Relaxed structures from a DFT study of interstitial H in amorphous In-Ga-Zn oxide (In:Ga:Zn = 2:1:3)

They can include metastable forms and reference structures, such as a clean host or a free molecule. Learned potentials proposed many of the starting structures, and made any amorphous part.

A periodic cell (Ga12HIn24O90Zn36, charge +1), relaxed in r2SCAN:
163
Lattice="12.6289 0 0 0 12.6289 0 0 0 12.6289" pbc="T T T"
O 8.353 2.655 0.091
O 4.723 0.866 0.167
O 10.245 4.912 0.509
Zn 4.245 5.554 0.477
Zn 11.815 11.918 0.513
O 5.515 4.089 0.588
O 0.192 6.96 0.733
O 8.702 10.409 0.742
O 0.523 3.712 0.84
O 7.574 7.29 0.818
O 0.668 0.527 0.898
Zn 11.796 8.702 1.108
In 6.665 11.317 1.093
Zn 9.116 1.313 1.175
Zn 8.849 5.923 1.574
Zn 1.377 2.216 1.757
In 1.389 5.569 1.815
O 1.915 10.159 1.794
In 11.363 3.717 1.925
Zn 4.467 1.02 2.022
Zn 1.694 12.048 2.112
O 4.903 6.143 2.224
In 5.954 7.907 2.238
O 6.134 2.142 2.272
O 10.916 11.787 2.252
O 8.136 12.614 2.283
Ga 6.065 4.079 2.383
Ga 9.245 11.084 2.412
O 6.821 9.764 2.598
O 10 2.312 2.698
O 5.453 12.077 2.739
O 2.748 1.204 2.789
O 7.773 4.707 2.835
O 9.635 6.833 3.048
O 11.764 8.839 3.004
O 2.515 4.213 3.073
O 12.347 5.139 3.135
Ga 2.445 8.925 3.079
O 0.056 2.395 3.217
O 2.187 7.088 3.179
O 4.273 9.055 3.169
Zn 11.534 6.851 3.355
In 11.472 0.753 3.458
O 0.568 12.102 3.714
In 6.753 0.812 3.847
Ga 4.928 10.669 3.808
Zn 8.924 3.414 3.946
O 5.067 4.092 3.995
In 3.77 5.819 4.032
O 9.147 10.304 4.046
Zn 3.729 2.675 4.077
O 6.62 7.583 4.198
Zn 12.576 10.312 4.15
Ga 7.609 9.227 4.335
In 0.933 3.901 4.51
In 8.253 6.221 4.531
O 3.433 11.457 4.593
Zn 10.502 8.674 4.665
O 1.577 9.326 4.694
In 2.067 0.432 4.797
O 7.586 2.463 5.024
O 4.977 1.437 5.099
O 6.105 10.091 5.206
O 9.635 4.69 5.3
O 11.881 6.969 5.332
O 10.866 0.457 5.41
O 2.229 2.41 5.436
O 8.825 8.119 5.431
O 7.783 12.408 5.471
Zn 6.014 3.635 5.648
O 2.06 5.483 5.608
In 1.286 7.465 5.65
Zn 9.939 11.331 5.722
O 11.465 10.005 5.753
O 12.114 3.408 5.927
O 4.606 6.349 5.945
Zn 5.169 8.363 5.901
O 7.127 5.179 6.011
Zn 11.352 5.244 6.041
In 2.697 10.571 6.345
Ga 8.033 1.329 6.437
Ga 11.279 1.867 6.538
O 1.324 12.15 6.544
O 3.402 8.679 6.614
Zn 8.671 4.502 7.014
In 6.807 11.134 6.965
O 9.548 2.065 7.142
Zn 6.351 6.513 7.111
In 4.638 1.202 7.154
O 8.913 10.505 7.176
Zn 1.478 2.474 7.273
In 3.473 5.151 7.28
Zn 8.756 8.457 7.348
O 4.674 11.581 7.322
O 4.943 3.455 7.378
O 6.659 8.463 7.414
Zn 11.945 9.214 7.473
O 0.86 7.913 7.671
O 6.75 0.917 7.763
O 8.745 6.423 7.922
O 12.391 1.772 8.05
O 11.617 5.285 8.072
O 2.866 1.363 8.243
O 1.895 4.129 8.296
Zn 2.76 8.52 8.492
O 10.562 8.288 8.64
O 2.303 10.613 8.609
In 0.701 12.177 8.563
O 8.145 3.734 8.67
Ga 10.377 6.47 8.791
O 5.821 5.879 8.854
O 2.93 6.587 8.907
O 11.921 10.631 8.855
Zn 9.018 2.1 9.026
In 0.843 6.105 8.952
Ga 4.069 11.003 9.008
Zn 9.283 10.987 8.991
O 7.097 10.916 9.089
Zn 11.977 3.52 9.187
In 6.147 3.792 9.245
Zn 6.439 9.031 9.298
Zn 2.89 2.761 9.567
Zn 7.741 6.273 9.597
O 4.503 9.275 9.595
O 9.341 0.287 9.708
In 6.754 0.155 9.942
Zn 4.357 6.21 10.126
O 4.672 12.291 10.133
O 10.527 2.727 10.305
O 4.225 4.126 10.309
O 12.596 0.304 10.428
O 6.4 2.121 10.433
O 9.938 5.822 10.469
O 0.143 7.487 10.508
In 11.545 9.3 10.486
O 0.121 4.771 10.552
O 7.398 7.961 10.62
Ga 10.89 0.912 10.658
O 9.608 10.22 10.743
O 7.308 4.924 10.995
H 4.294 3.797 11.218
O 2.257 2.362 11.297
In 9.152 4.026 11.409
Zn 4.471 8.904 11.577
Zn 1.399 0.746 11.699
Zn 1.414 3.971 11.746
In 11.517 6.177 11.833
O 4.849 6.981 11.813
O 2.56 8.787 11.819
Zn 9.03 11.743 11.819
Zn 1.595 7.202 11.889
O 2.456 11.717 11.926
Ga 4.267 11.99 11.896
Zn 6.671 6.392 12.002
O 7.256 12.508 12.026
In 8.668 8.709 12.095
O 10.617 8.098 12.262
O 10.398 0.427 12.393
O 12.466 10.181 12.4
In 6.342 2.206 12.534
O 2.425 5.54 12.538
Ga 1.705 10.171 12.555
O 5.115 10.46 12.559

A periodic cell (Ga12HIn24O90Zn36, charge +1), relaxed in HSE06:
163
Lattice="12.6289 0 0 0 12.6289 0 0 0 12.6289" pbc="T T T"
O 8.337 2.639 0.08
O 4.736 0.861 0.166
O 10.244 4.904 0.509
Zn 4.253 5.57 0.486
Zn 11.813 11.927 0.519
O 5.493 4.074 0.607
O 0.171 6.935 0.731
O 8.711 10.414 0.744
O 0.52 3.704 0.847
O 7.573 7.303 0.817
O 0.688 0.509 0.885
Zn 11.805 8.695 1.099
In 6.67 11.311 1.096
Zn 9.116 1.319 1.181
Zn 8.833 5.921 1.576
Zn 1.37 2.195 1.754
In 1.38 5.559 1.816
O 1.914 10.156 1.81
In 11.368 3.714 1.919
Zn 4.473 1.002 2.019
Zn 1.689 12.046 2.13
O 4.9 6.167 2.235
O 10.896 11.833 2.249
O 6.126 2.138 2.287
In 5.966 7.908 2.257
O 8.12 12.618 2.278
Ga 6.056 4.066 2.391
Ga 9.24 11.104 2.412
O 6.847 9.751 2.585
O 10.004 2.332 2.697
O 5.464 12.067 2.747
O 2.755 1.197 2.798
O 7.751 4.715 2.839
O 9.618 6.828 3.05
O 11.758 8.832 3.001
O 2.496 4.219 3.082
O 12.342 5.127 3.124
Ga 2.461 8.915 3.082
O 0.049 2.382 3.204
O 2.193 7.082 3.16
O 4.283 9.072 3.173
Zn 11.514 6.834 3.343
In 11.467 0.759 3.475
O 0.559 12.098 3.728
Ga 4.918 10.683 3.823
In 6.741 0.819 3.854
Zn 8.909 3.43 3.948
O 5.043 4.09 3.988
In 3.752 5.809 4.021
O 9.152 10.329 4.046
Zn 3.715 2.663 4.089
O 6.612 7.609 4.219
Zn 12.598 10.289 4.163
Ga 7.614 9.253 4.328
In 0.92 3.884 4.499
In 8.244 6.242 4.532
O 3.422 11.463 4.604
Zn 10.502 8.683 4.652
O 1.596 9.294 4.704
In 2.051 0.421 4.807
O 7.571 2.473 5.025
O 4.969 1.433 5.104
O 6.119 10.12 5.197
O 9.609 4.712 5.3
O 11.863 6.964 5.314
O 10.88 0.457 5.417
O 2.198 2.392 5.428
O 8.823 8.137 5.412
O 7.752 12.433 5.477
Zn 6.008 3.664 5.64
O 2.034 5.478 5.594
In 1.248 7.441 5.627
Zn 9.964 11.321 5.738
O 11.476 9.991 5.76
O 12.075 3.41 5.875
O 4.57 6.337 5.938
Zn 5.198 8.364 5.867
O 7.112 5.214 5.996
Zn 11.335 5.239 6.038
Ga 8.016 1.348 6.439
In 2.721 10.579 6.357
Ga 11.275 1.879 6.537
O 3.467 8.725 6.623
O 1.342 12.144 6.566
Zn 8.643 4.538 7.013
In 6.81 11.152 6.957
O 9.544 2.046 7.136
Zn 6.306 6.502 7.124
In 4.661 1.214 7.151
O 8.903 10.513 7.178
Zn 1.497 2.449 7.287
In 3.443 5.139 7.257
Zn 8.745 8.448 7.33
O 4.694 11.596 7.328
O 4.943 3.48 7.373
O 6.663 8.447 7.412
Zn 11.957 9.19 7.483
O 0.884 7.888 7.645
O 6.747 0.942 7.775
O 8.765 6.424 7.927
O 12.388 1.811 8.037
O 11.633 5.299 8.07
O 2.913 1.38 8.235
O 1.898 4.128 8.287
Zn 2.795 8.502 8.463
O 8.123 3.723 8.649
O 10.572 8.281 8.648
O 2.329 10.614 8.607
In 0.713 12.124 8.572
Ga 10.391 6.47 8.796
O 5.853 5.873 8.88
O 2.935 6.57 8.894
O 11.971 10.588 8.877
Zn 9.03 2.108 9.016
In 0.85 6.106 8.953
Ga 4.092 10.997 9.004
Zn 9.236 10.992 9.004
O 7.085 10.935 9.076
Zn 11.979 3.53 9.191
In 6.15 3.789 9.243
Zn 6.446 9.029 9.291
Zn 2.904 2.765 9.571
Zn 7.763 6.262 9.602
O 4.516 9.277 9.606
O 9.346 0.288 9.706
In 6.736 0.162 9.953
Zn 4.363 6.195 10.115
O 4.677 12.275 10.144
O 10.518 2.727 10.309
O 4.24 4.123 10.31
O 12.599 0.311 10.391
O 6.385 2.123 10.439
O 9.958 5.798 10.463
O 0.143 7.482 10.506
In 11.537 9.287 10.491
Ga 10.892 0.911 10.643
O 0.132 4.782 10.551
O 7.423 7.97 10.623
O 9.611 10.214 10.744
O 7.333 4.927 11.015
H 4.314 3.804 11.217
O 2.234 2.363 11.283
In 9.157 4.021 11.429
Zn 4.456 8.904 11.584
Zn 1.405 0.73 11.678
Zn 1.414 3.975 11.759
In 11.513 6.174 11.825
O 4.849 6.975 11.802
Zn 9.031 11.746 11.815
Zn 1.583 7.2 11.904
O 2.554 8.78 11.863
O 2.469 11.705 11.928
Ga 4.277 11.982 11.904
Zn 6.682 6.429 11.977
O 7.248 12.479 12.014
In 8.676 8.718 12.105
O 10.615 8.094 12.249
O 10.405 0.426 12.375
O 12.47 10.18 12.408
In 6.327 2.22 12.532
O 2.423 5.542 12.564
Ga 1.706 10.175 12.571
O 5.12 10.459 12.574

A periodic cell (Ga12HIn24O90Zn36, charge +1), relaxed in r2SCAN:
163
Lattice="12.6289 0 0 0 12.6289 0 0 0 12.6289" pbc="T T T"
O 4.763 0.782 0.186
O 5.714 4.261 0.531
O 10.233 4.873 0.52
Zn 4.193 5.537 0.519
Zn 11.755 11.887 0.462
O 8.59 10.45 0.672
O 0.206 6.971 0.796
O 7.55 7.203 0.779
O 0.544 0.537 0.941
O 0.554 3.699 0.855
In 6.614 11.383 1.009
Zn 9.101 1.378 1.08
Zn 11.768 8.697 1.162
Zn 8.919 5.968 1.596
Zn 1.348 2.196 1.784
O 1.834 10.059 1.817
In 1.399 5.533 1.875
Zn 4.433 1.039 2.022
In 11.396 3.723 1.953
Zn 1.656 11.99 2.038
O 8.095 0.047 2.193
O 6.097 2.209 2.187
O 4.904 6.108 2.237
In 5.939 7.9 2.17
O 10.872 11.727 2.205
Ga 9.167 11.125 2.332
Ga 6.122 4.144 2.386
O 10.002 2.303 2.622
O 6.708 9.813 2.572
O 2.709 1.168 2.745
O 5.432 12.092 2.685
O 7.854 4.701 2.834
O 9.761 6.852 3.069
O 11.804 8.823 3.052
Ga 2.42 8.87 3.115
O 4.249 8.985 3.118
O 2.534 4.194 3.188
O 12.386 5.101 3.196
O 0.056 2.392 3.281
O 2.192 7.023 3.257
In 11.502 0.707 3.355
Zn 11.657 6.846 3.517
Ga 4.959 10.607 3.701
O 0.578 12.058 3.683
In 6.729 0.827 3.778
Zn 8.988 3.391 3.95
O 5.113 4.106 3.977
O 6.762 7.528 4.028
O 9.059 10.311 3.961
Zn 3.73 2.714 4.105
In 3.818 5.825 4.105
Zn 12.612 10.295 4.214
Ga 7.556 9.202 4.303
In 8.363 6.229 4.52
Zn 10.388 8.774 4.468
O 3.44 11.361 4.503
In 0.967 3.865 4.634
In 2.121 0.387 4.731
O 1.582 9.267 4.742
O 4.92 1.343 4.954
O 7.597 2.445 4.973
O 6.054 10.025 5.193
O 10.818 0.429 5.284
O 9.677 4.655 5.335
O 12.051 6.845 5.436
O 8.833 8.154 5.449
O 7.714 12.401 5.427
O 2.264 2.334 5.508
Zn 6.131 3.711 5.569
O 11.378 9.992 5.708
Zn 9.879 11.349 5.657
O 2.208 5.414 5.81
In 1.412 7.422 5.793
O 12.138 3.361 6.036
O 7.201 5.242 5.976
O 4.692 6.451 5.951
Zn 5.104 8.426 6.047
Zn 11.384 5.185 6.127
In 2.72 10.551 6.303
Ga 8.027 1.311 6.402
Ga 11.322 1.752 6.48
O 1.403 12.127 6.503
O 3.311 8.642 6.706
In 6.779 11.123 6.948
In 4.652 1.244 7.016
Zn 8.661 4.49 7.043
O 9.581 1.992 7.079
Zn 6.487 6.603 7.078
O 5.045 3.452 7.163
O 8.899 10.591 7.175
O 4.615 11.568 7.288
Zn 1.569 2.251 7.402
In 3.7 5.193 7.45
Zn 8.767 8.545 7.355
O 6.674 8.57 7.424
Zn 11.829 9.182 7.41
O 6.723 0.94 7.729
O 0.782 8.025 7.734
O 12.445 1.425 7.918
O 8.596 6.391 8.002
O 11.53 5.361 8.161
O 3.072 1.409 8.329
O 1.342 3.996 8.427
In 0.585 12.101 8.5
O 8.076 3.584 8.627
O 10.455 8.29 8.613
Zn 2.694 8.572 8.611
O 5.709 5.952 8.748
O 2.204 10.634 8.661
Ga 10.224 6.487 8.843
O 11.708 10.653 8.809
O 2.791 6.607 8.937
Zn 9.569 11.069 8.906
Zn 9.127 2.063 8.957
In 0.698 6.29 9.004
Ga 3.979 11.054 8.981
In 6.067 3.845 9.142
H 2.052 3.921 9.1
O 6.974 11.019 9.058
Zn 12.092 3.68 9.27
Zn 6.393 9.169 9.304
O 3.902 4.179 9.554
O 4.435 9.328 9.578
O 9.45 0.304 9.691
Zn 7.504 6.43 9.658
In 6.582 0.231 9.875
Zn 3.66 2.201 10.027
O 10.638 2.772 10.234
Zn 4.207 6.03 10.184
O 4.497 12.327 10.171
O 5.774 2.148 10.38
O 12.624 0.243 10.461
In 11.474 9.325 10.526
O 9.915 5.877 10.55
O 0.07 7.597 10.587
O 7.308 8.093 10.599
Ga 10.959 0.95 10.656
O 0.175 4.925 10.708
O 9.564 10.224 10.709
O 7.27 4.878 10.848
In 9.165 4.053 11.323
O 2.353 2.292 11.408
Zn 4.512 8.794 11.525
Zn 1.489 3.924 11.737
Zn 8.966 11.796 11.681
Zn 1.362 0.729 11.759
O 4.873 6.865 11.771
O 2.576 8.747 11.792
In 11.491 6.211 11.926
Zn 1.568 7.181 11.936
Ga 4.213 11.912 11.935
O 7.209 12.587 11.895
In 8.587 8.702 12.079
Zn 6.599 5.987 12.231
O 2.416 11.71 12.174
O 10.364 0.441 12.357
O 10.538 8.109 12.361
O 12.443 10.156 12.395
In 6.261 2.244 12.485
O 8.3 2.601 12.485
O 5.128 10.397 12.497
O 2.411 5.52 12.584
Ga 1.68 10.079 12.581

A periodic cell (Ga12HIn24O90Zn36, charge +1), relaxed in HSE06:
163
Lattice="12.6289 0 0 0 12.6289 0 0 0 12.6289" pbc="T T T"
O 4.762 0.797 0.175
O 5.714 4.264 0.536
O 10.233 4.875 0.525
Zn 4.201 5.564 0.535
Zn 11.753 11.899 0.463
O 8.581 10.452 0.672
O 0.187 6.952 0.802
O 7.55 7.21 0.779
O 0.568 0.519 0.929
O 0.553 3.691 0.869
In 6.616 11.379 1.006
Zn 9.1 1.387 1.084
Zn 11.776 8.693 1.161
Zn 8.916 5.979 1.614
Zn 1.337 2.172 1.791
O 1.841 10.05 1.819
In 11.401 3.721 1.95
In 1.39 5.522 1.887
Zn 4.438 1.026 2.015
Zn 1.655 11.979 2.053
O 8.082 0.053 2.187
O 6.089 2.216 2.192
In 5.96 7.894 2.19
O 10.852 11.757 2.196
O 4.927 6.11 2.253
Ga 9.156 11.142 2.328
Ga 6.117 4.15 2.391
O 10.007 2.323 2.617
O 6.708 9.813 2.573
O 5.444 12.089 2.681
O 2.72 1.168 2.758
O 7.845 4.711 2.842
O 9.767 6.85 3.087
O 11.806 8.816 3.054
Ga 2.438 8.855 3.107
O 4.262 8.986 3.104
O 2.516 4.199 3.208
O 12.384 5.084 3.194
O 2.22 7.01 3.225
O 0.044 2.379 3.276
In 11.501 0.703 3.359
Zn 11.665 6.835 3.529
Ga 4.971 10.603 3.692
O 0.572 12.052 3.688
In 6.717 0.837 3.778
Zn 8.978 3.404 3.954
O 5.093 4.101 3.97
O 6.786 7.541 4.032
O 9.056 10.322 3.951
Zn 3.714 2.704 4.112
In 3.81 5.815 4.104
Zn 0.007 10.272 4.233
Ga 7.558 9.216 4.309
Zn 10.381 8.789 4.446
In 8.375 6.244 4.531
O 3.447 11.355 4.49
In 0.957 3.845 4.631
In 2.118 0.367 4.733
O 1.605 9.233 4.737
O 4.919 1.343 4.959
O 7.592 2.446 4.974
O 6.059 10.031 5.195
O 10.809 0.423 5.266
O 9.675 4.668 5.345
O 12.083 6.819 5.436
O 8.838 8.169 5.447
O 7.68 12.416 5.427
O 2.238 2.311 5.496
Zn 6.128 3.726 5.554
O 11.38 9.981 5.709
Zn 9.888 11.338 5.659
O 2.213 5.414 5.821
In 1.42 7.412 5.808
O 4.685 6.451 5.945
O 12.13 3.346 6.025
O 7.201 5.256 5.958
Zn 11.389 5.174 6.14
Zn 5.114 8.427 6.055
In 2.757 10.549 6.292
Ga 8.011 1.317 6.404
Ga 11.319 1.733 6.469
O 1.423 12.084 6.491
O 3.321 8.652 6.71
In 6.774 11.146 6.944
In 4.661 1.255 7.008
Zn 8.644 4.508 7.044
O 9.581 1.954 7.074
Zn 6.483 6.592 7.082
O 5.045 3.465 7.151
O 8.889 10.614 7.182
O 4.612 11.566 7.284
Zn 1.558 2.24 7.406
In 3.707 5.193 7.441
O 6.676 8.553 7.428
Zn 8.76 8.559 7.35
Zn 11.826 9.17 7.416
O 6.709 0.943 7.73
O 0.787 8.021 7.731
O 12.457 1.353 7.865
O 8.603 6.378 8.013
O 11.542 5.391 8.176
O 3.092 1.423 8.306
O 1.304 3.97 8.447
In 0.589 12.073 8.483
O 8.047 3.556 8.594
O 10.439 8.295 8.609
Zn 2.7 8.579 8.605
O 2.211 10.641 8.671
O 5.721 5.939 8.752
O 11.72 10.637 8.821
Zn 9.145 2.072 8.949
Ga 10.222 6.499 8.852
O 2.784 6.601 8.924
Zn 9.605 11.079 8.904
In 0.699 6.314 9.017
O 6.933 11.034 9.041
Ga 3.985 11.054 8.977
In 6.063 3.839 9.131
H 2.025 3.913 9.1
Zn 12.078 3.744 9.327
Zn 6.395 9.174 9.303
O 3.905 4.185 9.525
O 4.435 9.332 9.584
O 9.466 0.307 9.69
Zn 7.505 6.429 9.662
In 6.555 0.232 9.877
Zn 3.649 2.217 10.012
O 10.634 2.779 10.242
Zn 4.215 6.033 10.162
O 4.49 12.324 10.169
O 12.627 0.252 10.436
O 5.776 2.156 10.38
O 9.939 5.851 10.549
In 11.472 9.333 10.541
Ga 10.967 0.952 10.649
O 0.055 7.612 10.589
O 7.327 8.101 10.598
O 0.198 4.967 10.734
O 9.573 10.226 10.713
O 7.29 4.879 10.852
O 2.336 2.297 11.385
In 9.165 4.057 11.353
Zn 4.492 8.801 11.531
Zn 1.371 0.715 11.738
Zn 8.962 11.81 11.665
Zn 1.501 3.933 11.764
O 4.87 6.862 11.761
O 2.563 8.736 11.815
In 11.48 6.223 11.932
Ga 4.221 11.92 11.934
O 7.194 12.569 11.879
Zn 1.551 7.175 11.959
In 8.587 8.713 12.081
Zn 6.595 5.991 12.228
O 2.429 11.7 12.164
O 10.366 0.446 12.345
O 10.527 8.112 12.362
O 12.447 10.158 12.399
In 6.25 2.26 12.483
O 8.286 2.594 12.478
O 5.13 10.408 12.5
O 2.413 5.523 12.623
Ga 1.683 10.084 12.585

A periodic cell (Ga12HIn24O90Zn36, charge +1), relaxed in r2SCAN:
163
Lattice="12.6289 0 0 0 12.6289 0 0 0 12.6289" pbc="T T T"
O 4.7 0.965 0.096
O 8.31 2.679 0.091
Zn 4.212 5.492 0.42
O 10.271 4.909 0.545
Zn 11.758 11.889 0.507
O 5.747 4.291 0.589
O 8.657 10.374 0.712
O 0.2 6.97 0.765
O 7.579 7.236 0.798
O 0.558 0.554 0.946
O 0.532 3.722 0.899
In 6.619 11.317 1.036
Zn 9.081 1.33 1.145
Zn 11.777 8.69 1.135
Zn 8.924 5.992 1.597
Zn 1.345 2.212 1.798
O 1.858 10.149 1.824
In 1.405 5.589 1.861
Zn 4.458 1.052 1.968
In 11.376 3.735 1.984
Zn 1.656 12.052 2.096
O 6.122 2.182 2.218
O 4.77 6.215 2.171
In 5.901 7.913 2.164
O 8.105 12.621 2.232
O 10.893 11.754 2.266
Ga 6.18 4.082 2.401
Ga 9.203 11.092 2.357
O 6.711 9.793 2.555
O 10.017 2.291 2.685
O 5.419 12.104 2.687
O 2.742 1.217 2.763
O 7.88 4.713 2.85
O 11.791 8.855 3.029
O 2.554 4.217 3.114
O 9.751 6.88 3.075
Ga 2.398 8.941 3.126
O 12.382 5.135 3.194
O 4.225 9.045 3.185
O 0.069 2.404 3.305
O 2.129 7.101 3.261
In 11.475 0.741 3.446
Zn 11.65 6.879 3.49
O 0.567 12.113 3.733
In 6.759 0.822 3.785
Ga 4.9 10.675 3.753
Zn 3.762 2.733 4.047
Zn 8.986 3.407 3.971
O 5.13 4.149 3.963
In 3.807 5.87 4.035
O 6.714 7.54 4.039
O 9.063 10.294 3.985
Zn 12.561 10.336 4.205
Ga 7.538 9.206 4.296
In 8.345 6.249 4.511
Zn 10.391 8.758 4.501
In 0.99 3.92 4.556
O 3.403 11.458 4.557
O 1.551 9.359 4.75
In 2.084 0.467 4.777
O 4.979 1.422 4.973
O 7.609 2.458 5
O 6.059 10.08 5.184
O 9.717 4.671 5.32
O 10.86 0.448 5.404
O 11.993 6.923 5.43
O 8.808 8.16 5.447
O 7.823 12.397 5.41
O 2.313 2.408 5.522
Zn 6.087 3.707 5.607
O 2.143 5.484 5.654
In 1.383 7.485 5.731
O 11.36 10.004 5.734
Zn 9.839 11.338 5.7
O 7.192 5.237 5.944
O 4.645 6.446 5.922
O 12.232 3.361 6.048
Zn 5.093 8.44 6.009
Zn 11.42 5.215 6.105
Ga 8.088 1.315 6.399
In 2.691 10.64 6.368
Ga 11.307 1.808 6.578
O 1.353 12.257 6.585
O 3.313 8.706 6.667
In 6.778 11.164 6.929
In 4.731 1.272 7.021
Zn 8.69 4.534 6.999
Zn 6.42 6.554 7.052
O 9.584 2.001 7.18
O 4.584 11.657 7.228
Zn 1.356 2.632 7.254
O 4.98 3.481 7.257
In 3.572 5.221 7.329
O 8.86 10.568 7.263
O 6.647 8.504 7.375
Zn 8.751 8.496 7.366
Zn 11.881 9.126 7.399
O 6.774 0.86 7.681
O 0.835 7.947 7.735
O 8.717 6.433 7.946
O 12.429 1.708 8.103
O 11.61 5.262 8.127
O 1.933 4.159 8.29
O 3.173 1.476 8.447
O 8.059 3.693 8.548
O 10.556 8.26 8.648
Zn 2.703 8.569 8.581
O 2.322 10.7 8.643
In 0.621 12.135 8.567
O 5.79 5.935 8.761
Ga 10.342 6.444 8.819
O 11.776 10.63 8.788
O 2.913 6.612 8.939
Zn 9.738 11.056 8.899
Zn 8.913 2.095 9.044
In 0.842 6.114 8.977
O 6.569 10.909 9.013
Ga 4.208 10.978 8.963
H 3.437 0.827 9.141
In 6.1 3.821 9.24
Zn 11.963 3.518 9.275
Zn 6.374 8.964 9.273
Zn 7.652 6.318 9.607
O 4.423 9.231 9.588
O 9.323 0.259 9.681
Zn 2.967 3.077 9.689
In 6.708 0.112 9.922
O 4.499 12.408 10.09
Zn 4.356 6.13 10.159
O 10.485 2.709 10.309
O 4.354 4.177 10.34
O 6.572 2.099 10.355
O 12.491 0.169 10.462
O 9.963 5.812 10.508
O 0.144 7.498 10.542
In 11.521 9.252 10.514
O 0.13 4.786 10.586
O 7.397 8.001 10.561
Ga 10.83 0.9 10.672
O 9.605 10.197 10.689
O 7.347 4.898 10.924
O 1.996 2.325 11.125
In 9.173 4.035 11.441
Zn 4.48 8.871 11.577
Zn 1.269 0.728 11.726
Zn 1.412 3.959 11.801
O 4.9 6.97 11.826
O 2.558 8.8 11.829
Zn 8.991 11.688 11.761
In 11.534 6.175 11.868
Zn 1.603 7.21 11.919
Ga 4.197 12.057 11.875
O 7.225 12.445 11.963
In 8.628 8.662 12.062
O 2.4 11.774 12.081
Zn 6.619 6.092 12.188
O 10.59 8.083 12.296
O 10.328 0.398 12.398
In 6.28 2.342 12.419
O 12.448 10.165 12.4
O 5.051 10.514 12.486
O 2.39 5.529 12.566
Ga 1.69 10.16 12.587

A periodic cell (Ga12HIn24O90Zn36, charge +1), relaxed in HSE06:
163
Lattice="12.6289 0 0 0 12.6289 0 0 0 12.6289" pbc="T T T"
O 4.721 0.915 0.114
O 8.237 2.656 0.134
Zn 4.28 5.5 0.398
O 10.246 4.931 0.543
Zn 11.77 11.941 0.498
O 5.606 4.138 0.632
O 8.676 10.411 0.724
O 0.192 6.978 0.787
O 7.582 7.322 0.804
O 0.612 0.541 0.931
O 0.52 3.731 0.899
Zn 11.792 8.718 1.135
In 6.642 11.319 1.051
Zn 9.069 1.328 1.167
Zn 8.848 5.99 1.6
Zn 1.344 2.206 1.796
O 1.869 10.148 1.828
In 1.403 5.577 1.864
Zn 4.468 1.037 1.985
In 11.374 3.745 1.972
Zn 1.667 12.054 2.13
O 4.821 6.203 2.179
In 5.928 7.899 2.208
O 10.897 11.789 2.247
O 6.115 2.138 2.298
O 8.107 12.618 2.258
Ga 6.134 4.037 2.401
Ga 9.22 11.114 2.372
O 6.737 9.781 2.57
O 10.015 2.328 2.67
O 5.44 12.081 2.684
O 2.75 1.218 2.783
O 7.818 4.716 2.852
O 11.776 8.853 3.033
O 2.521 4.217 3.125
O 9.704 6.849 3.068
Ga 2.428 8.922 3.106
O 12.371 5.128 3.186
O 2.156 7.086 3.231
O 4.25 9.028 3.176
O 0.044 2.408 3.28
In 11.476 0.749 3.43
Zn 11.601 6.862 3.436
Ga 4.937 10.652 3.738
In 6.731 0.801 3.822
O 0.567 12.132 3.75
Zn 8.938 3.406 3.955
O 5.089 4.12 3.972
In 3.791 5.838 4.002
O 9.093 10.304 3.99
Zn 3.726 2.711 4.085
O 6.688 7.566 4.109
Zn 12.6 10.332 4.209
Ga 7.569 9.225 4.299
In 0.957 3.887 4.548
In 8.325 6.252 4.521
O 3.429 11.425 4.515
Zn 10.441 8.75 4.557
O 1.574 9.31 4.727
In 2.118 0.442 4.8
O 4.928 1.376 5.013
O 7.583 2.454 5.021
O 6.088 10.087 5.186
O 10.747 0.464 5.327
O 9.684 4.669 5.314
O 11.934 6.934 5.39
O 8.823 8.159 5.423
O 7.752 12.401 5.438
O 2.247 2.399 5.521
Zn 6.074 3.719 5.602
O 2.068 5.475 5.638
In 1.318 7.454 5.682
O 11.407 10.018 5.745
Zn 9.857 11.326 5.678
O 4.6 6.381 5.905
Zn 5.143 8.402 5.919
O 7.181 5.248 5.953
O 12.177 3.351 6.058
Zn 11.392 5.211 6.077
In 2.765 10.579 6.311
Ga 8.067 1.31 6.41
Ga 11.258 1.75 6.548
O 1.453 12.131 6.535
O 3.388 8.69 6.639
In 4.742 1.254 7.048
Zn 8.671 4.532 6.998
In 6.79 11.146 6.954
Zn 6.335 6.525 7.053
O 9.557 1.996 7.198
O 8.888 10.563 7.224
Zn 1.195 2.677 7.267
O 4.966 3.481 7.253
In 3.499 5.155 7.265
Zn 8.718 8.506 7.33
O 4.633 11.614 7.275
O 6.65 8.468 7.381
Zn 11.91 9.167 7.429
O 6.769 0.893 7.717
O 0.849 7.942 7.686
O 12.48 1.393 7.87
O 8.774 6.447 7.925
O 11.649 5.378 8.115
O 1.923 4.136 8.279
O 3.252 1.409 8.51
Zn 2.743 8.546 8.516
In 0.623 12.113 8.491
O 8.054 3.738 8.587
O 2.294 10.648 8.645
O 10.545 8.337 8.672
O 5.843 5.92 8.795
Ga 10.369 6.55 8.804
O 11.785 10.644 8.813
O 2.93 6.592 8.877
Zn 9.694 11.047 8.904
In 0.878 6.159 8.981
O 6.809 10.895 9.034
Ga 4.111 10.967 8.967
Zn 8.866 2.094 9.064
H 3.57 0.802 9.213
In 6.078 3.792 9.217
Zn 6.406 8.981 9.28
Zn 7.685 6.242 9.523
Zn 11.522 4.043 9.595
O 4.463 9.252 9.584
O 9.366 0.268 9.688
Zn 2.932 3.037 9.667
In 6.704 0.088 9.933
Zn 4.347 6.087 10.115
O 4.55 12.335 10.111
O 4.345 4.149 10.283
O 12.534 0.224 10.425
O 6.597 2.09 10.351
O 10.409 2.724 10.37
O 10.147 5.621 10.414
O 0.138 7.549 10.533
In 11.551 9.304 10.523
Ga 10.874 0.918 10.644
O 7.441 7.955 10.588
O 0.231 4.915 10.673
O 9.627 10.215 10.717
O 7.369 4.985 10.997
O 2.107 2.34 11.221
In 9.092 4.036 11.549
Zn 4.425 8.9 11.565
Zn 1.309 0.731 11.694
Zn 1.479 3.97 11.837
O 4.838 6.992 11.771
O 2.523 8.809 11.838
Zn 9.01 11.745 11.751
In 11.536 6.221 11.905
Zn 1.595 7.207 11.938
Ga 4.223 12.015 11.899
Zn 6.668 6.466 11.957
O 2.424 11.753 12.038
O 7.22 12.42 11.961
In 8.662 8.741 12.07
O 10.588 8.086 12.281
O 10.348 0.442 12.379
In 6.226 2.328 12.401
O 12.444 10.187 12.413
O 5.075 10.486 12.521
O 2.42 5.558 12.614
Ga 1.683 10.181 12.594
